Relaxed structures: P4/mmm BaNb4O6(001) on Pm-3m HoTl(100)

4 cells of BaNb4O6(001) on 5 of HoTl(100), with [010] along [012]; the film is strained by −0.2% and −0.2% in the plane and +0.3% along its normal. The learned potential PET-MAD placed the film on the substrate, for up to three pairs of terminations. DFT then relaxed up to 6 Å on each side of the interface, with the rest of the substrate held and the rest of the film rigid, and the same atoms of each slab alone.

The interface (8 Ba, 20 Ho, 32 Nb, 48 O and 20 Tl atoms), relaxed in r2SCAN+rVV10:
128
Lattice="3.7311 7.4621 0 -7.4621 3.7311 0 0 0 43.2" pbc="T T F"
Tl -1.864 1.862 6.873
Tl -5.595 5.593 6.873
Tl -1.864 5.593 6.873
Tl 1.867 5.593 6.873
Tl -1.864 9.324 6.873
Ho 0.001 0 8.606
Ho -3.73 3.731 8.606
Ho 0.001 3.731 8.606
Ho -3.73 7.462 8.606
Ho 0.001 7.462 8.606
Tl -1.859 1.87 10.458
Tl -5.59 5.601 10.458
Tl -1.859 5.601 10.458
Tl 1.873 5.601 10.458
Tl -1.859 9.332 10.458
Ho 0 0 12.401
Ho -3.731 3.731 12.401
Ho 0 3.731 12.401
Ho -3.731 7.462 12.401
Ho 0 7.462 12.401
Tl -1.866 1.865 14.267
Tl -5.597 5.597 14.267
Tl -1.866 5.597 14.267
Tl 1.865 5.597 14.267
Tl -1.866 9.328 14.267
Ho 0.017 3.785 15.705
Ho 3.638 7.414 16.242
Ho -3.645 7.482 16.279
Ho -0.264 7.466 16.362
Ho -3.655 3.539 16.465
Tl -5.812 5.641 17.62
Tl 1.663 5.514 17.685
Ho -0.641 3.749 18.511
Tl -1.884 9.381 18.59
Tl 1.656 8.317 18.712
Tl -3.176 5.641 18.79
Ho -4.688 8.548 20.447
Ho -6.611 4.887 20.518
Ho -0.94 6.776 20.506
Ho -2.889 3.038 20.723
Nb -0.056 3.955 21.52
O 0.906 5.819 21.628
O -5.636 6.742 21.632
O -3.819 10.463 21.623
O -0.976 2.079 21.723
O -4.768 3.989 21.676
O -1.896 4.926 21.734
O -2.837 7.676 21.681
Nb 1.806 7.691 21.735
O -0.079 8.599 21.713
Nb -1.948 9.548 21.687
Nb -3.764 5.831 21.763
O -2.859 3.024 23.612
O -6.594 4.888 23.653
O -0.986 6.749 23.674
O -4.725 8.612 23.655
Nb -4.729 3.963 23.845
Nb 0.877 5.817 23.835
Nb -5.66 6.753 23.839
Nb -2.86 7.677 23.843
Nb -3.802 10.48 23.823
Nb -0.99 2.084 23.863
Nb -1.922 4.888 23.87
Nb -0.049 8.607 23.854
Nb -0.057 3.954 25.831
Nb -3.791 5.82 25.82
Nb 1.806 7.686 25.821
Nb -1.921 9.552 25.817
O -0.985 2.088 25.942
O -4.726 3.956 25.922
O -1.921 4.886 25.948
O 0.88 5.815 25.916
O -5.657 6.756 25.917
O -2.862 7.69 25.922
O -0.058 8.616 25.933
O -3.791 10.48 25.902
Ba -2.853 3.023 27.93
O -0.055 3.955 27.93
Ba -6.584 4.888 27.93
O -3.787 5.821 27.93
Ba -0.988 6.754 27.93
O 1.81 7.686 27.93
Ba -4.719 8.619 27.93
O -1.921 9.552 27.93
O -0.988 2.09 29.926
O -4.719 3.956 29.926
O -1.921 4.889 29.925
O 0.877 5.821 29.926
O -5.652 6.755 29.925
O -2.854 7.687 29.926
O -0.056 8.62 29.925
O -3.787 10.486 29.925
Nb -0.055 3.956 30.015
Nb -3.786 5.822 30.015
Nb 1.81 7.687 30.015
Nb -1.921 9.553 30.015
Nb -0.986 2.096 32.033
Nb -4.717 3.961 32.033
Nb -1.919 4.886 32.032
Nb 0.88 5.827 32.033
Nb -5.65 6.751 32.032
Nb -2.851 7.692 32.033
Nb -0.053 8.617 32.032
Nb -3.785 10.482 32.032
O -2.856 3.02 32.061
O -6.587 4.886 32.061
O -0.99 6.751 32.061
O -4.721 8.617 32.061
Nb -0.056 3.956 34.075
Nb -3.787 5.821 34.075
Nb 1.81 7.687 34.075
Nb -1.921 9.552 34.075
O -0.99 2.089 34.166
O -4.721 3.954 34.166
O -1.92 4.889 34.167
O 0.876 5.82 34.166
O -5.651 6.754 34.167
O -2.856 7.685 34.166
O -0.055 8.62 34.167
O -3.786 10.485 34.167
Ba -2.853 3.026 36.013
Ba -6.584 4.892 36.013
Ba -0.988 6.757 36.013
Ba -4.719 8.623 36.013
O -0.06 3.948 36.118
O -3.791 5.813 36.118
O 1.806 7.679 36.118
O -1.925 9.544 36.118

The strained slab of P4/mmm BaNb4O6(001) alone (8 Ba, 32 Nb and 48 O atoms), relaxed in r2SCAN+rVV10:
88
Lattice="3.7311 7.4621 0 -7.4621 3.7311 0 0 0 28" pbc="T T F"
O -0.891 2.098 6.818
O -4.623 3.964 6.818
O -1.824 4.898 6.818
O 0.974 5.829 6.818
O -5.555 6.762 6.818
O -2.756 7.694 6.818
O 0.041 8.628 6.818
O -3.689 10.495 6.818
Nb 0.041 3.966 6.911
Nb -3.69 5.831 6.911
Nb 1.907 7.696 6.911
Nb -1.824 9.562 6.911
Nb -0.892 2.098 8.872
O -2.757 3.031 8.929
Nb -4.623 3.964 8.872
O -6.488 4.897 8.929
Nb -1.824 4.897 8.872
Nb 0.974 5.83 8.872
Nb -5.555 6.763 8.872
O -0.891 6.763 8.929
Nb -2.758 7.695 8.872
O -4.622 8.628 8.93
Nb 0.042 8.628 8.872
Nb -3.69 10.494 8.872
Nb 0.041 3.964 10.936
Nb -3.69 5.83 10.935
Nb 1.907 7.695 10.935
Nb -1.824 9.561 10.936
O -0.891 2.099 11.007
O -4.622 3.964 11.007
O -1.824 4.897 11.007
O 0.974 5.83 11.007
O -5.555 6.763 11.007
O -2.757 7.695 11.007
O 0.041 8.628 11.007
O -3.69 10.493 11.007
Ba -2.757 3.032 13.005
O 0.041 3.964 13.004
Ba -6.488 4.898 13.005
O -3.69 5.83 13.004
Ba -0.892 6.763 13.005
O 1.906 7.695 13.004
Ba -4.623 8.629 13.005
O -1.825 9.561 13.004
O -0.892 2.1 15.001
O -4.623 3.965 15.001
O -1.825 4.899 14.999
O 0.974 5.831 15.001
O -5.556 6.764 14.999
O -2.757 7.696 15.001
O 0.04 8.63 14.999
O -3.691 10.495 14.999
Nb 0.041 3.965 15.089
Nb -3.69 5.831 15.089
Nb 1.906 7.696 15.089
Nb -1.825 9.562 15.089
Nb -0.889 2.105 17.107
O -2.76 3.03 17.135
Nb -4.621 3.971 17.107
O -6.491 4.895 17.135
Nb -1.823 4.895 17.107
Nb 0.976 5.836 17.107
Nb -5.554 6.761 17.107
O -0.894 6.761 17.135
Nb -2.755 7.702 17.107
O -4.625 8.626 17.135
Nb 0.043 8.626 17.107
Nb -3.688 10.492 17.107
Nb 0.04 3.965 19.149
Nb -3.691 5.831 19.149
Nb 1.906 7.696 19.149
Nb -1.825 9.562 19.149
O -0.894 2.098 19.24
O -4.625 3.963 19.24
O -1.824 4.898 19.241
O 0.972 5.829 19.24
O -5.555 6.764 19.241
O -2.76 7.694 19.24
O 0.041 8.629 19.241
O -3.69 10.495 19.241
Ba -2.757 3.036 21.087
Ba -6.488 4.901 21.087
Ba -0.892 6.767 21.087
Ba -4.623 8.632 21.087
O 0.036 3.957 21.192
O -3.695 5.823 21.192
O 1.902 7.688 21.192
O -1.829 9.554 21.192

The interface (8 Ba, 20 Ho, 32 Nb, 48 O and 20 Tl atoms), relaxed in r2SCAN+rVV10:
128
Lattice="3.7311 7.4621 0 -7.4621 3.7311 0 0 0 43.2" pbc="T T F"
Tl -1.864 1.862 6.529
Tl -5.595 5.593 6.529
Tl -1.864 5.593 6.529
Tl 1.867 5.593 6.529
Tl -1.864 9.324 6.529
Ho 0.001 0 8.262
Ho -3.73 3.731 8.262
Ho 0.001 3.731 8.262
Ho -3.73 7.462 8.262
Ho 0.001 7.462 8.262
Tl -1.859 1.87 10.114
Tl -5.59 5.601 10.114
Tl -1.859 5.601 10.114
Tl 1.873 5.601 10.114
Tl -1.859 9.332 10.114
Ho 0 0 12.058
Ho -3.731 3.731 12.058
Ho 0 3.731 12.058
Ho -3.731 7.462 12.058
Ho 0 7.462 12.058
Tl -1.866 1.865 13.923
Tl -5.597 5.597 13.923
Tl -1.866 5.597 13.923
Tl 1.865 5.597 13.923
Tl -1.866 9.328 13.923
Ho -3.717 3.74 15.648
Ho -0.077 3.818 15.925
Ho -4.013 7.44 15.919
Ho 0.246 7.474 15.895
Ho -3.665 11.135 15.921
Tl -1.913 9.028 17.497
Tl -1.841 5.947 17.573
Tl -1.528 1.787 17.924
Tl -6.051 5.704 18.008
Tl 1.844 5.6 18.251
Ho -3.768 3.75 18.64
Ho -0.794 4.476 20.008
Ho -4.131 6.798 20.023
Ho 0.34 8.141 20.005
Ho -2.974 10.391 20.011
O -0.866 4.552 22.105
O -4.573 6.62 22.088
O 0.794 8.287 22.072
O -2.905 10.364 22.111
Ba -0.016 1.857 22.43
Ba -3.754 3.726 22.456
Ba 1.843 5.592 22.474
Ba -1.887 7.453 22.599
O -1.879 2.77 24.212
O 0.921 3.709 24.223
O -5.625 4.68 24.215
O -2.81 5.576 24.23
O -0.015 6.502 24.238
O 2.767 7.472 24.222
O -3.759 8.41 24.238
O -0.964 9.335 24.228
Nb -0.943 4.628 24.329
Nb -4.673 6.531 24.325
Nb 0.899 8.382 24.322
Nb -2.832 10.284 24.33
O -0.023 1.86 26.337
Nb -1.887 2.791 26.34
O -3.754 3.725 26.327
Nb 0.914 3.723 26.345
Nb -5.618 4.658 26.342
Nb -2.817 5.588 26.344
O 1.843 5.59 26.33
Nb -0.02 6.525 26.346
O -1.888 7.456 26.319
Nb 2.778 7.456 26.344
Nb -3.752 8.391 26.347
Nb -0.951 9.321 26.343
O -1.887 2.793 28.445
O 0.91 3.724 28.447
O -5.618 4.659 28.445
Nb -0.955 4.659 28.358
O -2.821 5.59 28.447
Nb -4.686 6.524 28.358
O -0.021 6.524 28.445
O 2.775 7.456 28.447
O -3.752 8.39 28.445
Nb 0.91 8.39 28.358
O -0.956 9.321 28.447
Nb -2.821 10.255 28.358
Ba -0.022 1.861 30.442
Ba -3.753 3.726 30.442
O -0.955 4.658 30.441
Ba 1.844 5.592 30.442
O -4.686 6.524 30.441
Ba -1.887 7.457 30.442
O 0.91 8.389 30.441
O -2.821 10.255 30.441
O -1.886 2.792 32.422
O 0.908 3.724 32.422
O -5.617 4.658 32.422
O -2.823 5.59 32.422
O -0.021 6.523 32.422
O 2.774 7.455 32.422
O -3.752 8.389 32.422
O -0.957 9.321 32.422
Nb -0.955 4.659 32.492
Nb -4.686 6.525 32.492
Nb 0.911 8.39 32.492
Nb -2.82 10.256 32.492
O -0.021 1.857 34.476
O -3.753 3.723 34.476
O 1.844 5.588 34.476
O -1.887 7.454 34.476
Nb -1.89 2.787 34.582
Nb 0.915 3.722 34.581
Nb -5.621 4.652 34.582
Nb -2.816 5.588 34.581
Nb -0.025 6.518 34.582
Nb 2.781 7.453 34.581
Nb -3.756 8.383 34.582
Nb -0.95 9.319 34.581
Nb -0.951 4.664 36.519
Nb -4.682 6.529 36.519
Nb 0.915 8.395 36.519
Nb -2.816 10.261 36.519
O -1.886 2.791 36.639
O 0.911 3.727 36.639
O -5.617 4.656 36.639
O -2.82 5.593 36.639
O -0.02 6.522 36.639
O 2.777 7.458 36.639
O -3.751 8.387 36.639
O -0.954 9.324 36.639

The strained slab of P4/mmm BaNb4O6(001) alone (8 Ba, 32 Nb and 48 O atoms), relaxed in r2SCAN+rVV10:
88
Lattice="3.7311 7.4621 0 -7.4621 3.7311 0 0 0 28" pbc="T T F"
O -0.955 4.658 6.797
O -4.686 6.524 6.797
O 0.91 8.389 6.797
O -2.821 10.255 6.797
Ba -0.024 1.863 6.937
Ba -3.755 3.729 6.937
Ba 1.842 5.595 6.937
Ba -1.889 7.46 6.937
O -1.889 2.795 8.769
O 0.91 3.728 8.769
O -5.62 4.66 8.769
Nb -0.956 4.66 8.838
O -2.821 5.593 8.769
Nb -4.687 6.526 8.838
O -0.023 6.526 8.769
O 2.775 7.459 8.769
O -3.754 8.391 8.769
Nb 0.909 8.391 8.838
O -0.956 9.324 8.769
Nb -2.822 10.257 8.838
O -0.022 1.863 10.889
Nb -1.889 2.794 10.897
O -3.753 3.728 10.889
Nb 0.908 3.728 10.898
Nb -5.62 4.659 10.897
Nb -2.823 5.594 10.898
O 1.843 5.594 10.889
Nb -0.024 6.525 10.897
O -1.888 7.459 10.889
Nb 2.774 7.46 10.898
Nb -3.755 8.39 10.897
Nb -0.957 9.325 10.898
Nb -0.956 4.661 12.912
Nb -4.687 6.526 12.912
Nb 0.91 8.392 12.912
Nb -2.822 10.257 12.912
O -1.888 2.795 13
O 0.909 3.727 13.001
O -5.619 4.661 13
O -2.822 5.592 13.001
O -0.022 6.526 13
O 2.775 7.458 13.001
O -3.753 8.392 13
O -0.957 9.323 13.001
Ba -0.023 1.863 14.996
Ba -3.754 3.728 14.996
O -0.956 4.66 14.996
Ba 1.843 5.594 14.996
O -4.687 6.526 14.996
Ba -1.888 7.459 14.996
O 0.91 8.392 14.996
O -2.822 10.257 14.996
O -1.887 2.794 16.976
O 0.907 3.726 16.976
O -5.618 4.66 16.976
Nb -0.955 4.661 17.047
O -2.824 5.592 16.976
Nb -4.686 6.527 17.047
O -0.021 6.525 16.976
O 2.773 7.457 16.976
O -3.752 8.391 16.976
Nb 0.91 8.393 17.047
O -0.958 9.323 16.976
Nb -2.821 10.258 17.047
O -0.022 1.86 19.031
O -3.753 3.725 19.031
O 1.843 5.591 19.031
O -1.888 7.456 19.031
Nb -1.891 2.789 19.136
Nb 0.915 3.725 19.135
Nb -5.622 4.655 19.136
Nb -2.817 5.59 19.135
Nb -0.025 6.52 19.136
Nb 2.78 7.456 19.135
Nb -3.756 8.386 19.136
Nb -0.951 9.321 19.135
Nb -0.952 4.666 21.073
Nb -4.683 6.532 21.073
Nb 0.914 8.397 21.073
Nb -2.817 10.263 21.073
O -1.886 2.793 21.194
O 0.911 3.729 21.193
O -5.617 4.659 21.194
O -2.821 5.595 21.193
O -0.021 6.524 21.194
O 2.776 7.46 21.193
O -3.752 8.39 21.194
O -0.955 9.326 21.193
